Relaxed structures: Sr6SnO8

In Sr6SnO8, every Sr atom was replaced by Ba or Pb. Each began in the structure of Sr6SnO8, and the atoms and the lattice relaxed within its symmetry.

Sr6SnO8 (Fm-3m), relaxed in r2SCAN (VASP):
{"group": "Fm-3m", "cell": {"a": 10.154}, "sites": [["O", "8c", 0.25, 0.25, 0.25], ["O", "24e", 0, 0, 0.2106], ["Sn", "4a", 0, 0, 0], ["Sr", "24d", 0, 0.25, 0.25]]}

Sr6SnO8 (Fm-3m), relaxed in PBEsol (VASP):
{"group": "Fm-3m", "cell": {"a": 10.098}, "sites": [["O", "8c", 0.25, 0.25, 0.25], ["O", "24e", 0, 0, 0.2122], ["Sn", "4a", 0, 0, 0], ["Sr", "24d", 0, 0.25, 0.25]]}

Sr6SnO8 (Fm-3m), relaxed in PBEsol+D3(BJ) (GPAW):
{"group": "Fm-3m", "cell": {"a": 10.009}, "sites": [["O", "8c", 0.25, 0.25, 0.25], ["O", "24e", 0, 0, 0.2127], ["Sn", "4a", 0, 0, 0], ["Sr", "24d", 0, 0.25, 0.25]]}

Sr6SnO8 (Fm-3m), relaxed in N12 (VASP):
{"group": "Fm-3m", "cell": {"a": 10.076}, "sites": [["O", "8c", 0.25, 0.25, 0.25], ["O", "24e", 0, 0, 0.2114], ["Sn", "4a", 0, 0, 0], ["Sr", "24d", 0, 0.25, 0.25]]}

Sr6SnO8 (Fm-3m), relaxed in TPSS (VASP):
{"group": "Fm-3m", "cell": {"a": 10.186}, "sites": [["O", "8c", 0.25, 0.25, 0.25], ["O", "24e", 0, 0, 0.212], ["Sn", "4a", 0, 0, 0], ["Sr", "24d", 0, 0.25, 0.25]]}

Sr6SnO8 (Fm-3m), relaxed in B1WC (VASP):
{"group": "Fm-3m", "cell": {"a": 10.061}, "sites": [["O", "8c", 0.25, 0.25, 0.25], ["O", "24e", 0, 0, 0.211], ["Sn", "4a", 0, 0, 0], ["Sr", "24d", 0, 0.25, 0.25]]}

Sr6SnO8 (Fm-3m), relaxed in HSE06 (VASP):
{"group": "Fm-3m", "cell": {"a": 10.139}, "sites": [["O", "8c", 0.25, 0.25, 0.25], ["O", "24e", 0, 0, 0.2101], ["Sn", "4a", 0, 0, 0], ["Sr", "24d", 0, 0.25, 0.25]]}

Sr6SnO8 (Fm-3m), relaxed in LDA (SIESTA):
{"group": "Fm-3m", "cell": {"a": 9.994}, "sites": [["O", "8c", 0.25, 0.25, 0.25], ["O", "24e", 0, 0, 0.2139], ["Sn", "4a", 0, 0, 0], ["Sr", "24d", 0, 0.25, 0.25]]}

Ba6SnO8 (Fm-3m), relaxed in N12 (VASP):
{"group": "Fm-3m", "cell": {"a": 10.7}, "sites": [["Ba", "24d", 0, 0.25, 0.25], ["O", "8c", 0.25, 0.25, 0.25], ["O", "24e", 0, 0, 0.2014], ["Sn", "4a", 0, 0, 0]]}

Ba6SnO8 (Fm-3m), relaxed in B1WC (VASP):
{"group": "Fm-3m", "cell": {"a": 10.658}, "sites": [["Ba", "24d", 0, 0.25, 0.25], ["O", "8c", 0.25, 0.25, 0.25], ["O", "24e", 0, 0, 0.2011], ["Sn", "4a", 0, 0, 0]]}

Ba6SnO8 (Fm-3m), relaxed in LDA (SIESTA):
{"group": "Fm-3m", "cell": {"a": 10.633}, "sites": [["Ba", "24d", 0, 0.25, 0.25], ["O", "8c", 0.25, 0.25, 0.25], ["O", "24e", 0, 0, 0.2037], ["Sn", "4a", 0, 0, 0]]}

Pb6SnO8 (Fm-3m), unstable to distortion according to a learned potential, relaxed in PBEsol (VASP):
{"group": "Fm-3m", "cell": {"a": 10.219}, "sites": [["O", "8c", 0.25, 0.25, 0.25], ["O", "24e", 0, 0, 0.2078], ["Pb", "24d", 0, 0.25, 0.25], ["Sn", "4a", 0, 0, 0]]}

Pb6SnO8 (Fm-3m), unstable to distortion according to a learned potential, relaxed in PBEsol+D3(BJ) (GPAW):
{"group": "Fm-3m", "cell": {"a": 10.128}, "sites": [["O", "8c", 0.25, 0.25, 0.25], ["O", "24e", 0, 0, 0.2085], ["Pb", "24d", 0, 0.25, 0.25], ["Sn", "4a", 0, 0, 0]]}

Pb6SnO8 (Fm-3m), unstable to distortion according to a learned potential, relaxed in N12 (VASP):
{"group": "Fm-3m", "cell": {"a": 10.234}, "sites": [["O", "8c", 0.25, 0.25, 0.25], ["O", "24e", 0, 0, 0.2063], ["Pb", "24d", 0, 0.25, 0.25], ["Sn", "4a", 0, 0, 0]]}

Pb6SnO8 (Fm-3m), unstable to distortion according to a learned potential, relaxed in TPSS (VASP):
{"group": "Fm-3m", "cell": {"a": 10.302}, "sites": [["O", "8c", 0.25, 0.25, 0.25], ["O", "24e", 0, 0, 0.2077], ["Pb", "24d", 0, 0.25, 0.25], ["Sn", "4a", 0, 0, 0]]}

Pb6SnO8 (Fm-3m), unstable to distortion according to a learned potential, relaxed in HSE06 (VASP):
{"group": "Fm-3m", "cell": {"a": 10.268}, "sites": [["O", "8c", 0.25, 0.25, 0.25], ["O", "24e", 0, 0, 0.2058], ["Pb", "24d", 0, 0.25, 0.25], ["Sn", "4a", 0, 0, 0]]}

Pb6SnO8 (Fm-3m), unstable to distortion according to a learned potential, relaxed in LDA (SIESTA):
{"group": "Fm-3m", "cell": {"a": 10.158}, "sites": [["O", "8c", 0.25, 0.25, 0.25], ["O", "24e", 0, 0, 0.2089], ["Pb", "24d", 0, 0.25, 0.25], ["Sn", "4a", 0, 0, 0]]}

Ba6SnO8 (Fm-3m), held on the lattice of Sr6SnO8, relaxed in r2SCAN (VASP):
{"group": "Fm-3m", "cell": {"a": 10.155}, "sites": [["Ba", "24d", 0, 0.25, 0.25], ["O", "8c", 0.25, 0.25, 0.25], ["O", "24e", 0, 0, 0.2059], ["Sn", "4a", 0, 0, 0]]}

Ba6SnO8 (Fm-3m), held on the lattice of Sr6SnO8, relaxed in PBEsol (VASP):
{"group": "Fm-3m", "cell": {"a": 10.098}, "sites": [["Ba", "24d", 0, 0.25, 0.25], ["O", "8c", 0.25, 0.25, 0.25], ["O", "24e", 0, 0, 0.2076], ["Sn", "4a", 0, 0, 0]]}

Ba6SnO8 (Fm-3m), held on the lattice of Sr6SnO8, relaxed in N12 (VASP):
{"group": "Fm-3m", "cell": {"a": 10.076}, "sites": [["Ba", "24d", 0, 0.25, 0.25], ["O", "8c", 0.25, 0.25, 0.25], ["O", "24e", 0, 0, 0.2069], ["Sn", "4a", 0, 0, 0]]}

Ba6SnO8 (Fm-3m), held on the lattice of Sr6SnO8, relaxed in B1WC (VASP):
{"group": "Fm-3m", "cell": {"a": 10.062}, "sites": [["Ba", "24d", 0, 0.25, 0.25], ["O", "8c", 0.25, 0.25, 0.25], ["O", "24e", 0, 0, 0.2066], ["Sn", "4a", 0, 0, 0]]}

Ba6SnO8 (Fm-3m), held on the lattice of Sr6SnO8, relaxed in HSE06 (VASP):
{"group": "Fm-3m", "cell": {"a": 10.138}, "sites": [["Ba", "24d", 0, 0.25, 0.25], ["O", "8c", 0.25, 0.25, 0.25], ["O", "24e", 0, 0, 0.2058], ["Sn", "4a", 0, 0, 0]]}

Ba6SnO8 (Fm-3m), held on the lattice of Sr6SnO8, relaxed in LDA (SIESTA):
{"group": "Fm-3m", "cell": {"a": 9.994}, "sites": [["Ba", "24d", 0, 0.25, 0.25], ["O", "8c", 0.25, 0.25, 0.25], ["O", "24e", 0, 0, 0.2089], ["Sn", "4a", 0, 0, 0]]}
